Relaxed structures: Zr3GaN

Superlattices of Zr3GaN and Zr3GaC were built with (001) interfaces. Each has n planes of N and then n of C, and n was varied. Indices refer to the conventional cell of the ordered crystal (Cmcm). Each stands free: its atoms and lattice relaxed, so the two kinds of layer share one in-plane lattice. The two pure crystals are given unstrained, in the same structure.

Zr6Ga2CN (C2/m), 1 + 1 superlattice, relaxed in PBEsol (VASP):
{"group": "C2/m", "cell": {"a": 11.367, "b": 3.372, "c": 8.887, "beta": 90.29}, "sites": [["C", "2a", 0, 0, 0], ["Ga", "4i", 0.2473, 0.5, 0.2528], ["N", "2c", 0, 0, 0.5], ["Zr", "4i", 0.05, 0, 0.2505], ["Zr", "4i", 0.1264, 0.5, 0.5454], ["Zr", "4i", 0.129, 0.5, 0.9507]]}

Zr6Ga2CN (Amm2), 2 + 2 superlattice, relaxed in PBEsol (VASP):
{"group": "Amm2", "cell": {"a": 17.765, "b": 3.372, "c": 11.373}, "sites": [["C", "4c", 0.1262, 0, 0.9987], ["Ga", "2a", 0, 0, 0.7463], ["Ga", "2b", 0.5, 0, 0.7481], ["Ga", "4c", 0.2525, 0, 0.253], ["N", "4c", 0.3763, 0, 0.0014], ["Zr", "2a", 0, 0, 0.0481], ["Zr", "2b", 0.5, 0, 0.0519], ["Zr", "4c", 0.1024, 0, 0.3696], ["Zr", "4c", 0.1507, 0, 0.6275], ["Zr", "4c", 0.2519, 0, 0.9501], ["Zr", "4c", 0.3534, 0, 0.6278], ["Zr", "4c", 0.3995, 0, 0.3748]]}
